Relaxed structures: Nb(110) on BaF2(111) (fluorite structure)

The metal film is strained to fit the substrate, and the learned potential PET-MAD placed it. DFT then relaxed the substrate's upper half and the film's two nearest planes, with the rest of the film rigid.

The interface (18 Ba, 36 F and 52 Nb atoms), relaxed in r2SCAN+rVV10:
106
Lattice="-4.3568 7.5463 0 -8.7137 -7.5463 0 0 0 29.5497" pbc="T T F"
F -8.708 -5.031 5.5
F -10.886 -1.258 5.5
F -6.53 -1.258 5.5
F -2.173 -1.258 5.5
F -8.708 2.515 5.5
F -4.351 2.515 5.5
Ba -8.712 -2.516 6.322
Ba -4.355 -2.516 6.322
Ba -10.89 1.257 6.322
Ba -6.533 1.257 6.322
Ba -2.176 1.257 6.322
Ba -4.355 5.03 6.322
F -10.886 -3.773 7.232
F -6.529 -3.773 7.232
F -13.065 0 7.232
F -8.708 0 7.232
F -4.351 0 7.232
F -6.529 3.773 7.232
F -8.712 -2.514 8.972
F -4.355 -2.514 8.972
F -10.89 1.259 8.972
F -6.534 1.259 8.972
F -2.177 1.259 8.972
F -4.355 5.032 8.972
Ba -6.535 -3.773 9.886
Ba -8.714 0 9.886
Ba -4.357 0 9.886
Ba 0 0 9.886
Ba -6.535 3.773 9.886
Ba -2.178 3.773 9.886
F -2.182 -1.257 10.748
F -8.742 -5.025 10.809
F -6.562 -1.285 10.794
F -8.703 2.509 10.845
F -4.357 2.542 10.819
F -10.88 -1.249 10.864
F -4.445 0.026 12.489
F -6.523 -3.859 12.574
F -0.023 0.004 12.56
F -6.582 3.785 12.581
F -2.251 3.819 12.643
F -8.695 0.015 12.672
Ba -2.292 -1.2 13.369
Ba -8.811 -5.096 13.473
Ba -6.572 -1.392 13.453
Ba -4.429 2.604 13.502
Ba -10.912 -1.202 13.599
Ba -8.681 2.537 13.564
F -8.757 -2.702 14.45
F -2.509 1.157 14.469
F -10.903 1.498 14.459
F -4.563 5.41 14.543
F -4.3 -2.417 14.57
F -6.052 0.839 14.595
Nb -10.838 1.89 16.648
Nb -8.67 -3.117 16.675
Nb -5.712 0.4 16.722
Nb -2.957 0.817 16.671
Nb -5.065 5.896 16.698
Nb -3.386 -2.045 16.769
Nb -9.047 -6.178 17.029
Nb -6.107 -2.665 16.957
Nb -8.41 -0.28 17.004
Nb -11.036 -0.956 17.131
Nb -8.15 2.519 17.125
Nb -5.384 3.15 17.067
Nb -2.649 3.701 17.081
Nb -4.533 -0.901 19.143
Nb -7.567 -4.393 19.157
Nb -4.898 -3.791 19.211
Nb -9.869 -2.093 19.245
Nb -7.222 -1.47 19.199
Nb -1.881 -0.362 19.157
Nb -12.271 0.225 19.234
Nb -9.613 0.841 19.239
Nb -4.205 1.954 19.199
Nb -1.539 2.546 19.224
Nb -6.575 4.332 19.205
Nb -3.895 4.873 19.24
Nb -6.886 1.411 19.25
Nb -9.081 -6.139 21.573
Nb -8.746 -3.236 21.573
Nb -6.065 -2.656 21.573
Nb -3.384 -2.075 21.573
Nb -11.092 -0.914 21.573
Nb -8.411 -0.334 21.573
Nb -5.73 0.247 21.573
Nb -3.048 0.827 21.573
Nb -10.757 1.988 21.573
Nb -8.076 2.568 21.573
Nb -5.394 3.149 21.573
Nb -2.713 3.729 21.573
Nb -5.059 6.051 21.573
Nb -7.573 -4.397 23.904
Nb -4.892 -3.817 23.904
Nb -9.919 -2.075 23.904
Nb -7.238 -1.495 23.904
Nb -4.557 -0.914 23.904
Nb -1.875 -0.334 23.904
Nb -12.265 0.247 23.904
Nb -9.584 0.827 23.904
Nb -6.903 1.407 23.904
Nb -4.221 1.988 23.904
Nb -1.54 2.568 23.904
Nb -6.567 4.31 23.904
Nb -3.886 4.89 23.904

The substrate's slab alone (18 Ba and 36 F atoms), relaxed in r2SCAN+rVV10:
54
Lattice="-4.3568 7.5463 0 -8.7137 -7.5463 0 0 0 29.5497" pbc="T T F"
F -8.708 -5.031 5.5
F -10.886 -1.258 5.5
F -6.53 -1.258 5.5
F -2.173 -1.258 5.5
F -8.708 2.515 5.5
F -4.351 2.515 5.5
Ba -8.712 -2.516 6.322
Ba -4.355 -2.516 6.322
Ba -10.89 1.257 6.322
Ba -6.533 1.257 6.322
Ba -2.176 1.257 6.322
Ba -4.355 5.03 6.322
F -10.886 -3.773 7.232
F -6.529 -3.773 7.232
F -13.065 0 7.232
F -8.708 0 7.232
F -4.351 0 7.232
F -6.529 3.773 7.232
F -8.712 -2.514 8.972
F -4.355 -2.514 8.972
F -10.89 1.259 8.972
F -6.534 1.259 8.972
F -2.177 1.259 8.972
F -4.355 5.032 8.972
Ba -6.535 -3.773 9.886
Ba -8.714 0 9.886
Ba -4.357 0 9.886
Ba 0 0 9.886
Ba -6.535 3.773 9.886
Ba -2.178 3.773 9.886
F -8.71 -5.03 10.798
F -10.888 -1.257 10.798
F -6.531 -1.257 10.798
F -2.175 -1.257 10.798
F -8.71 2.516 10.798
F -4.353 2.516 10.798
F -10.887 -3.776 12.54
F -6.53 -3.776 12.54
F -13.065 -0.002 12.54
F -8.708 -0.002 12.54
F -4.351 -0.002 12.54
F -6.53 3.771 12.54
Ba -8.711 -5.033 13.449
Ba -10.889 -1.26 13.449
Ba -6.532 -1.26 13.449
Ba -2.176 -1.26 13.449
Ba -8.711 2.513 13.449
Ba -4.354 2.513 13.449
F -8.709 -2.518 14.268
F -4.352 -2.518 14.268
F -10.887 1.255 14.268
F -6.53 1.255 14.268
F -2.173 1.255 14.268
F -4.352 5.028 14.268

The strained film alone (52 Nb atoms), relaxed in r2SCAN+rVV10:
52
Lattice="-4.3568 7.5463 0 -8.7137 -7.5463 0 0 0 29.5497" pbc="T T F"
Nb -7.025 -5.684 16.561
Nb -9.371 -3.362 16.561
Nb -6.69 -2.781 16.561
Nb -4.009 -2.201 16.561
Nb -11.717 -1.04 16.561
Nb -9.036 -0.459 16.561
Nb -6.355 0.121 16.561
Nb -3.674 0.702 16.561
Nb -0.993 1.282 16.561
Nb -8.701 2.443 16.561
Nb -6.02 3.023 16.561
Nb -3.339 3.604 16.561
Nb -5.685 5.926 16.561
Nb -8.199 -4.522 18.819
Nb -5.518 -3.941 18.819
Nb -10.545 -2.2 18.819
Nb -7.864 -1.62 18.819
Nb -5.183 -1.039 18.819
Nb -2.502 -0.458 18.819
Nb -12.891 0.122 18.819
Nb -10.21 0.702 18.819
Nb -7.529 1.283 18.819
Nb -4.848 1.863 18.819
Nb -2.167 2.444 18.819
Nb -7.194 4.185 18.819
Nb -4.513 4.766 18.819
Nb -7.026 -5.681 21.181
Nb -9.372 -3.359 21.181
Nb -6.691 -2.779 21.181
Nb -4.01 -2.198 21.181
Nb -11.718 -1.037 21.181
Nb -9.037 -0.457 21.181
Nb -6.356 0.124 21.181
Nb -3.675 0.704 21.181
Nb -0.994 1.284 21.181
Nb -8.702 2.445 21.181
Nb -6.021 3.026 21.181
Nb -3.34 3.606 21.181
Nb -5.686 5.928 21.181
Nb -8.199 -4.52 23.511
Nb -5.518 -3.94 23.511
Nb -10.545 -2.198 23.511
Nb -7.864 -1.618 23.511
Nb -5.183 -1.037 23.511
Nb -2.502 -0.457 23.511
Nb -12.891 0.124 23.511
Nb -10.21 0.704 23.511
Nb -7.529 1.284 23.511
Nb -4.848 1.865 23.511
Nb -2.167 2.445 23.511
Nb -7.194 4.187 23.511
Nb -4.513 4.767 23.511
